Relaxed point defects in LiY4Si3 (I4/mcm)

Each is one defect in a periodic cell, named by the atoms that it adds and removes. Nearby atoms may have rearranged, and its site needn't be the most stable one. Unless it was free, the lattice is the bulk crystal's, which may come from another functional.

One Li vacancy (Li7Si24Y32), relaxed in r2SCAN:
63
Lattice="-7.2617 -7.2617 0 7.2617 -7.2617 0 0 0 14.0319" pbc="T T T"
Si 0.881 -11.686 0
Si -0.845 -10.043 0
Si -4.425 -8.143 0
Si 2.781 -8.106 0
Li 0 -7.262 0
Si -2.781 -6.417 0
Si 4.425 -6.381 0
Si 0.845 -4.481 0
Li -3.631 -3.631 0
Li 3.631 -3.631 0
Si -0.881 -2.837 0
Y -1.253 -12.21 1.953
Y 1.296 -9.601 1.991
Y -2.339 -8.558 1.991
Y 4.949 -8.514 1.953
Y -4.949 -6.009 1.953
Y 2.339 -5.966 1.991
Y -1.296 -4.923 1.991
Y 1.253 -2.313 1.953
Si 0 -7.262 3.518
Si -3.631 -3.631 3.493
Si 3.631 -3.631 3.493
Si 0 0 3.577
Y 1.287 -12.175 5.029
Y -1.282 -9.611 5.032
Y -4.913 -8.549 5.029
Y 2.349 -8.544 5.032
Y -2.349 -5.98 5.032
Y 4.913 -5.975 5.029
Y 1.282 -4.912 5.032
Y -1.287 -2.349 5.029
Si -0.849 -11.741 7.016
Si 0.851 -10.042 7.016
Si -2.781 -8.113 7.016
Si 4.479 -8.11 7.016
Li 0 -7.262 7.016
Si -4.479 -6.413 7.016
Si 2.781 -6.41 7.016
Si -0.851 -4.481 7.016
Li -3.631 -3.631 7.016
Li 3.631 -3.631 7.016
Si 0.849 -2.783 7.016
Li 0 0 7.016
Y 1.287 -12.175 9.003
Y -1.282 -9.611 9
Y -4.913 -8.549 9.003
Y 2.349 -8.544 9
Y -2.349 -5.98 9
Y 4.913 -5.975 9.003
Y 1.282 -4.912 9
Y -1.287 -2.349 9.003
Si 0 -7.262 10.514
Si -3.631 -3.631 10.538
Si 3.631 -3.631 10.538
Si 0 0 10.455
Y 1.296 -9.601 12.041
Y -2.339 -8.558 12.041
Y 2.339 -5.966 12.041
Y -1.296 -4.923 12.041
Y -1.253 -12.21 12.079
Y 4.949 -8.514 12.079
Y -4.949 -6.009 12.079
Y 1.253 -2.313 12.079

One Y vacancy (Li8Si24Y31), relaxed in r2SCAN:
63
Lattice="-7.2617 -7.2617 0 7.2617 -7.2617 0 0 0 14.0319" pbc="T T T"
Li 0.006 -14.5 0.009
Li -3.607 -10.886 0.009
Si -4.466 -8.097 0.01
Si 2.805 -8.088 0.022
Si -2.771 -6.402 0.025
Si 0.86 -4.469 0.015
Si -0.839 -2.771 0.015
Li 3.507 -10.806 0.182
Li 0.087 -7.385 0.182
Y -1.273 -12.166 1.946
Y -2.305 -8.516 1.984
Y 4.905 -8.545 1.987
Y 2.348 -5.988 1.987
Y -4.885 -5.936 1.984
Y -1.265 -4.896 2.021
Y 1.304 -2.327 1.982
Si 0.022 -14.475 3.476
Si -3.582 -10.871 3.476
Si -0.048 -7.197 3.57
Si -3.566 -3.679 3.57
Y 2.305 -8.588 4.853
Y -4.913 -8.543 5.037
Y 4.905 -5.987 5.003
Y 1.29 -4.906 5.019
Y -1.275 -2.341 5.019
Y 1.303 -12.222 5.075
Y -1.33 -9.59 5.075
Y -2.354 -5.985 5.077
Si -0.856 -11.748 7.013
Li 3.625 -10.875 6.96
Si 0.843 -10.05 6.975
Si -2.797 -8.123 7.048
Si 4.445 -8.138 6.971
Li 0.017 -7.268 6.96
Si -4.492 -6.428 7.048
Si 2.755 -6.447 6.971
Si -0.842 -4.473 7.019
Li 3.621 -3.632 7.038
Si 0.853 -2.777 7.02
Li -0.001 -0.01 7.038
Y 1.283 -12.169 8.994
Y -1.276 -9.61 8.994
Y -4.923 -8.554 9.024
Y 2.341 -8.551 8.973
Y -2.345 -5.976 9.008
Y 4.893 -5.999 8.972
Y 1.282 -4.928 8.99
Y -1.297 -2.349 8.99
Si 3.632 -10.886 10.506
Si 0.006 -7.26 10.506
Si 7.256 -7.258 10.516
Si 3.634 -3.636 10.516
Y -1.271 -12.164 12.021
Y 1.29 -9.603 12.06
Y 4.912 -8.555 12.055
Y -2.319 -8.528 12.056
Y 2.338 -5.981 12.055
Y -4.897 -5.95 12.056
Y -1.281 -4.912 12.077
Y 1.292 -2.339 12.057
Si 0.846 -11.73 14.025
Si -0.838 -10.047 14.025
Si 4.493 -6.4 14.007

One Si vacancy (Li8Si23Y32), relaxed in r2SCAN:
63
Lattice="-7.2617 -7.2617 0 7.2617 -7.2617 0 0 0 14.0319" pbc="T T T"
Li -0.009 -14.511 0
Si 0.91 -11.692 0
Li -3.618 -10.902 0
Si -0.8 -9.982 0
Si -4.489 -8.119 0
Li -0.142 -7.228 0
Si -2.785 -6.416 0
Si 4.522 -6.37 0
Si 0.839 -4.514 0
Li -3.598 -3.773 0
Si -0.883 -2.792 0
Y -1.254 -12.146 1.971
Y 1.263 -9.63 2.03
Y -2.354 -8.548 1.993
Y 4.892 -8.508 1.955
Y -4.917 -5.985 1.993
Y 2.385 -6 1.955
Y -1.286 -4.917 2.004
Y 1.269 -2.362 1.978
Si -0.004 -7.262 3.497
Si 7.244 -7.273 3.486
Si -3.631 -3.634 3.497
Si 3.62 -3.649 3.486
Y 1.283 -12.171 5.029
Y -1.279 -9.61 5.029
Y -4.919 -8.55 5.027
Y 2.359 -8.533 5.02
Y -2.354 -5.985 5.036
Y 4.916 -5.977 5.024
Y 1.276 -4.916 5.019
Y -1.285 -2.355 5.019
Si -0.847 -11.74 7.016
Li 3.63 -10.885 7.016
Si 0.857 -10.035 7.016
Si -2.788 -8.121 7.016
Si 4.488 -8.107 7.016
Li 0.008 -7.262 7.016
Li 7.256 -7.262 7.016
Si -4.491 -6.419 7.016
Si 2.785 -6.404 7.016
Si -0.854 -4.485 7.016
Li 3.631 -3.637 7.016
Si 0.845 -2.786 7.016
Y 1.283 -12.171 9.003
Y -1.279 -9.61 9.003
Y -4.919 -8.55 9.005
Y 2.359 -8.533 9.012
Y -2.354 -5.985 8.996
Y 4.916 -5.977 9.008
Y 1.276 -4.916 9.013
Y -1.285 -2.355 9.013
Si -0.004 -7.262 10.535
Si 7.244 -7.273 10.546
Si -3.631 -3.634 10.535
Si 3.62 -3.649 10.546
Y 1.263 -9.63 12.002
Y -2.354 -8.548 12.039
Y -4.917 -5.985 12.039
Y -1.286 -4.917 12.028
Y -1.254 -12.146 12.061
Y 4.892 -8.508 12.077
Y 2.385 -6 12.077
Y 1.269 -2.362 12.054
